Relaxed structures from a DFT study of SiBr4 adsorbed on bare Si(100), with buckled dimers (p(2×2))

They can include metastable forms and reference structures, such as a clean host or a free molecule. Learned potentials proposed many of the starting structures, and made any amorphous part.

A slab (Br4H16Si57), relaxed in r2SCAN+rVV10 with the first 32 atoms held:
77
Lattice="10.8715 0 0 0 10.8715 0 0 0 30" pbc="T T F"
H 0.814 0.797 5.007
H 6.227 0.815 5
H 1.92 1.904 5.007
H 7.338 1.927 5
H 3.515 3.532 5.007
H 8.969 3.509 5
H 4.622 4.638 5.007
H 10.08 4.62 5
H 6.25 6.233 5.007
H 0.791 6.251 5
H 7.356 7.339 5.007
H 1.903 7.362 5
H 3.533 8.945 5
H 8.951 8.968 5.007
H 4.644 10.056 5
H 10.057 10.074 5.007
Si 0 0 5.929
Si 5.436 0 5.929
Si 2.718 2.718 5.929
Si 8.154 2.718 5.929
Si 0 5.436 5.929
Si 5.436 5.436 5.929
Si 2.718 8.154 5.929
Si 8.154 8.154 5.929
Si 4.077 1.359 7.287
Si 9.513 1.359 7.287
Si 1.359 4.077 7.287
Si 6.795 4.077 7.287
Si 4.077 6.795 7.287
Si 9.513 6.795 7.287
Si 1.359 9.513 7.287
Si 6.795 9.513 7.287
Si 8.143 0.01 8.643
Si 5.485 2.671 8.639
Si 10.825 2.764 8.645
Si 2.71 5.445 8.644
Si 8.161 5.428 8.646
Si 0.049 8.108 8.64
Si 5.389 8.2 8.646
Si 2.727 10.859 8.644
Si 1.335 1.376 9.9
Si 4.104 4.052 9.896
Si 6.769 6.815 9.909
Si 9.535 9.49 9.896
Si 6.816 1.337 10.099
Si 9.488 4.1 10.102
Si 1.384 6.777 10.097
Si 4.054 9.536 10.104
Si 10.864 -0.001 11.229
Si 2.725 2.708 11.213
Si 5.432 5.432 11.236
Si 8.159 8.154 11.225
Si 5.431 0.009 11.509
Si 8.144 2.722 11.51
Si 0.005 5.44 11.5
Si 2.715 8.157 11.514
Si 1.38 3.924 12.719
Si 6.801 9.373 12.749
Si 9.663 1.374 12.761
Si 4.08 1.522 12.77
Si 6.624 4.061 12.775
Si 4.227 6.794 12.759
Si 9.52 6.944 12.755
Si 1.2 9.514 12.765
Si 2.016 0.706 13.483
Si 7.463 6.117 13.468
Si 8.853 10.187 13.491
Si 3.396 4.765 13.569
Si 0.456 2.293 14.197
Si 5.912 7.693 14.179
Si 10.415 8.605 14.216
Si 4.99 3.153 14.272
Br 1.842 5.618 15.975
Br 2.961 9.054 16.234
Si 2.793 7.144 17.295
Br 4.761 6.406 17.884
Br 1.492 7.382 19.038

A slab (Br4H16Si57), relaxed in r2SCAN+rVV10 with the first 32 atoms held:
77
Lattice="10.8715 0 0 0 10.8715 0 0 0 30" pbc="T T F"
H 0.814 0.797 5.007
H 6.227 0.815 5
H 1.92 1.904 5.007
H 7.338 1.927 5
H 3.515 3.532 5.007
H 8.969 3.509 5
H 4.622 4.638 5.007
H 10.08 4.62 5
H 6.25 6.233 5.007
H 0.791 6.251 5
H 7.356 7.339 5.007
H 1.903 7.362 5
H 3.533 8.945 5
H 8.951 8.968 5.007
H 4.644 10.056 5
H 10.057 10.074 5.007
Si 0 0 5.929
Si 5.436 0 5.929
Si 2.718 2.718 5.929
Si 8.154 2.718 5.929
Si 0 5.436 5.929
Si 5.436 5.436 5.929
Si 2.718 8.154 5.929
Si 8.154 8.154 5.929
Si 4.077 1.359 7.287
Si 9.513 1.359 7.287
Si 1.359 4.077 7.287
Si 6.795 4.077 7.287
Si 4.077 6.795 7.287
Si 9.513 6.795 7.287
Si 1.359 9.513 7.287
Si 6.795 9.513 7.287
Si 8.146 0.009 8.644
Si 5.484 2.672 8.64
Si 10.825 2.764 8.646
Si 2.708 5.446 8.643
Si 8.163 5.424 8.643
Si 0.049 8.107 8.639
Si 5.389 8.201 8.644
Si 2.725 10.864 8.646
Si 1.332 1.379 9.909
Si 4.1 4.054 9.896
Si 6.771 6.812 9.899
Si 9.539 9.487 9.896
Si 6.82 1.341 10.097
Si 9.49 4.101 10.103
Si 1.381 6.774 10.098
Si 4.052 9.536 10.101
Si 2.723 2.718 11.224
Si 5.429 5.435 11.227
Si 8.16 8.143 11.213
Si 10.866 10.868 11.235
Si 5.441 0.004 11.499
Si 8.151 2.722 11.513
Si 10.867 5.446 11.508
Si 2.709 8.158 11.509
Si 1.365 3.939 12.748
Si 6.816 9.359 12.719
Si 9.662 1.358 12.758
Si 4.086 1.51 12.754
Si 6.638 4.08 12.763
Si 4.228 6.81 12.76
Si 9.517 6.959 12.77
Si 1.189 9.498 12.773
Si 2.028 0.683 13.465
Si 3.419 4.751 13.49
Si 7.455 6.142 13.485
Si 8.831 10.201 13.567
Si 0.477 2.259 14.177
Si 4.981 3.17 14.216
Si 5.894 7.728 14.197
Si 10.427 8.591 14.27
Br 7.271 0.181 15.982
Br 8.399 3.613 16.246
Si 8.241 1.697 17.298
Br 10.215 0.952 17.858
Br 6.964 1.927 19.06

A slab (Br4H16Si57), relaxed in r2SCAN+rVV10 with the first 32 atoms held:
77
Lattice="10.8715 0 0 0 10.8715 0 0 0 30" pbc="T T F"
H 0.814 0.797 5.007
H 6.227 0.815 5
H 1.92 1.904 5.007
H 7.338 1.927 5
H 3.515 3.532 5.007
H 8.969 3.509 5
H 4.622 4.638 5.007
H 10.08 4.62 5
H 6.25 6.233 5.007
H 0.791 6.251 5
H 7.356 7.339 5.007
H 1.903 7.362 5
H 3.533 8.945 5
H 8.951 8.968 5.007
H 4.644 10.056 5
H 10.057 10.074 5.007
Si 0 0 5.929
Si 5.436 0 5.929
Si 2.718 2.718 5.929
Si 8.154 2.718 5.929
Si 0 5.436 5.929
Si 5.436 5.436 5.929
Si 2.718 8.154 5.929
Si 8.154 8.154 5.929
Si 4.077 1.359 7.287
Si 9.513 1.359 7.287
Si 1.359 4.077 7.287
Si 6.795 4.077 7.287
Si 4.077 6.795 7.287
Si 9.513 6.795 7.287
Si 1.359 9.513 7.287
Si 6.795 9.513 7.287
Si 8.143 0.011 8.645
Si 5.483 2.671 8.64
Si 10.826 2.764 8.643
Si 2.708 5.446 8.645
Si 8.165 5.426 8.645
Si 0.046 8.108 8.641
Si 5.39 8.2 8.643
Si 2.728 10.861 8.645
Si 1.337 1.38 9.901
Si 4.102 4.052 9.898
Si 6.774 6.817 9.901
Si 9.535 9.49 9.9
Si 6.815 1.339 10.099
Si 9.491 4.098 10.101
Si 1.379 6.775 10.099
Si 4.056 9.535 10.101
Si 10.869 0 11.227
Si 2.717 2.717 11.221
Si 5.437 5.437 11.221
Si 8.154 8.157 11.227
Si 5.432 0.007 11.508
Si 8.147 2.722 11.508
Si 0 5.437 11.508
Si 2.717 8.154 11.508
Si 1.373 3.925 12.739
Si 4.229 6.781 12.739
Si 9.66 1.364 12.759
Si 4.08 1.521 12.764
Si 6.633 4.075 12.764
Si 9.508 6.944 12.76
Si 6.79 9.366 12.759
Si 1.21 9.517 12.76
Si 2.021 0.711 13.487
Si 7.444 6.133 13.487
Si 8.848 10.177 13.497
Si 3.381 4.773 13.603
Si 0.447 2.284 14.202
Si 5.006 3.149 14.25
Si 5.87 7.707 14.202
Si 10.423 8.602 14.212
Br 2.322 5.831 15.993
Br 2.926 2.664 17.588
Br 5.484 5.224 17.595
Si 3.35 4.798 17.703
Br 2.489 5.653 19.524

A slab (Br4H16Si57), relaxed in r2SCAN+rVV10 with the first 32 atoms held:
77
Lattice="10.8715 0 0 0 10.8715 0 0 0 30" pbc="T T F"
H 0.814 0.797 5.007
H 6.227 0.815 5
H 1.92 1.904 5.007
H 7.338 1.927 5
H 3.515 3.532 5.007
H 8.969 3.509 5
H 4.622 4.638 5.007
H 10.08 4.62 5
H 6.25 6.233 5.007
H 0.791 6.251 5
H 7.356 7.339 5.007
H 1.903 7.362 5
H 3.533 8.945 5
H 8.951 8.968 5.007
H 4.644 10.056 5
H 10.057 10.074 5.007
Si 0 0 5.929
Si 5.436 0 5.929
Si 2.718 2.718 5.929
Si 8.154 2.718 5.929
Si 0 5.436 5.929
Si 5.436 5.436 5.929
Si 2.718 8.154 5.929
Si 8.154 8.154 5.929
Si 4.077 1.359 7.287
Si 9.513 1.359 7.287
Si 1.359 4.077 7.287
Si 6.795 4.077 7.287
Si 4.077 6.795 7.287
Si 9.513 6.795 7.287
Si 1.359 9.513 7.287
Si 6.795 9.513 7.287
Si 8.142 0.009 8.643
Si 5.483 2.668 8.641
Si 10.824 2.768 8.642
Si 2.709 5.444 8.645
Si 8.166 5.428 8.643
Si 0.046 8.107 8.643
Si 5.391 8.201 8.643
Si 2.727 10.865 8.646
Si 1.335 1.388 9.901
Si 4.102 4.05 9.9
Si 6.78 6.821 9.899
Si 9.53 9.489 9.899
Si 6.816 1.334 10.101
Si 9.492 4.102 10.102
Si 1.382 6.772 10.1
Si 4.054 9.535 10.1
Si 10.863 0.003 11.215
Si 2.718 2.72 11.234
Si 5.447 5.434 11.214
Si 8.154 8.155 11.237
Si 5.43 0 11.512
Si 8.153 2.718 11.503
Si 0.005 5.437 11.513
Si 2.718 8.154 11.506
Si 4.232 6.781 12.736
Si 1.203 9.525 12.737
Si 9.665 1.366 12.754
Si 4.079 1.514 12.769
Si 1.355 3.922 12.772
Si 6.643 4.069 12.754
Si 9.526 6.951 12.77
Si 6.781 9.36 12.769
Si 2.018 0.7 13.502
Si 3.418 4.733 13.5
Si 7.467 6.123 13.48
Si 8.839 10.185 13.482
Si 0.436 2.273 14.235
Si 5.001 3.16 14.235
Si 5.884 7.676 14.201
Si 10.423 8.632 14.206
Br 3.35 9.971 16.043
Br 2.201 6.508 16.089
Si 2.814 8.241 17.313
Br 4.564 7.692 18.504
Br 1.139 8.802 18.602

A slab (Br4H16Si57), relaxed in r2SCAN+rVV10 with the first 32 atoms held:
77
Lattice="10.8715 0 0 0 10.8715 0 0 0 30" pbc="T T F"
H 0.814 0.797 5.007
H 6.227 0.815 5
H 1.92 1.904 5.007
H 7.338 1.927 5
H 3.515 3.532 5.007
H 8.969 3.509 5
H 4.622 4.638 5.007
H 10.08 4.62 5
H 6.25 6.233 5.007
H 0.791 6.251 5
H 7.356 7.339 5.007
H 1.903 7.362 5
H 3.533 8.945 5
H 8.951 8.968 5.007
H 4.644 10.056 5
H 10.057 10.074 5.007
Si 0 0 5.929
Si 5.436 0 5.929
Si 2.718 2.718 5.929
Si 8.154 2.718 5.929
Si 0 5.436 5.929
Si 5.436 5.436 5.929
Si 2.718 8.154 5.929
Si 8.154 8.154 5.929
Si 4.077 1.359 7.287
Si 9.513 1.359 7.287
Si 1.359 4.077 7.287
Si 6.795 4.077 7.287
Si 4.077 6.795 7.287
Si 9.513 6.795 7.287
Si 1.359 9.513 7.287
Si 6.795 9.513 7.287
Si 8.134 0.02 8.643
Si 5.481 2.673 8.643
Si 10.83 2.756 8.644
Si 2.712 5.442 8.648
Si 8.165 5.425 8.643
Si 0.043 8.112 8.639
Si 5.398 8.196 8.644
Si 2.729 10.86 8.643
Si 1.341 1.373 9.909
Si 4.104 4.05 9.911
Si 6.781 6.813 9.909
Si 9.527 9.498 9.888
Si 6.808 1.346 10.11
Si 9.486 4.088 10.093
Si 1.377 6.777 10.092
Si 4.066 9.539 10.093
Si 10.839 0.018 11.213
Si 2.716 2.714 11.238
Si 5.441 5.438 11.239
Si 8.135 8.186 11.215
Si 5.428 0.004 11.52
Si 8.15 2.726 11.52
Si 0.007 5.42 11.487
Si 2.735 8.146 11.486
Si 9.645 1.334 12.749
Si 9.451 6.88 12.702
Si 6.818 9.38 12.748
Si 1.274 9.574 12.701
Si 4.078 1.519 12.788
Si 1.357 3.926 12.759
Si 6.636 4.076 12.789
Si 4.229 6.798 12.758
Si 2 0.765 13.52
Si 3.404 4.751 13.501
Si 7.389 6.154 13.522
Si 10.307 8.718 13.894
Si 8.598 10.425 13.889
Si 0.396 2.302 14.212
Si 4.978 3.176 14.245
Si 5.851 7.757 14.213
Br 1.665 6.492 15.925
Br 8.016 0.135 15.975
Si 0.084 8.075 16.026
Br 9.238 7.218 17.125
Br 0.937 9.795 17.124
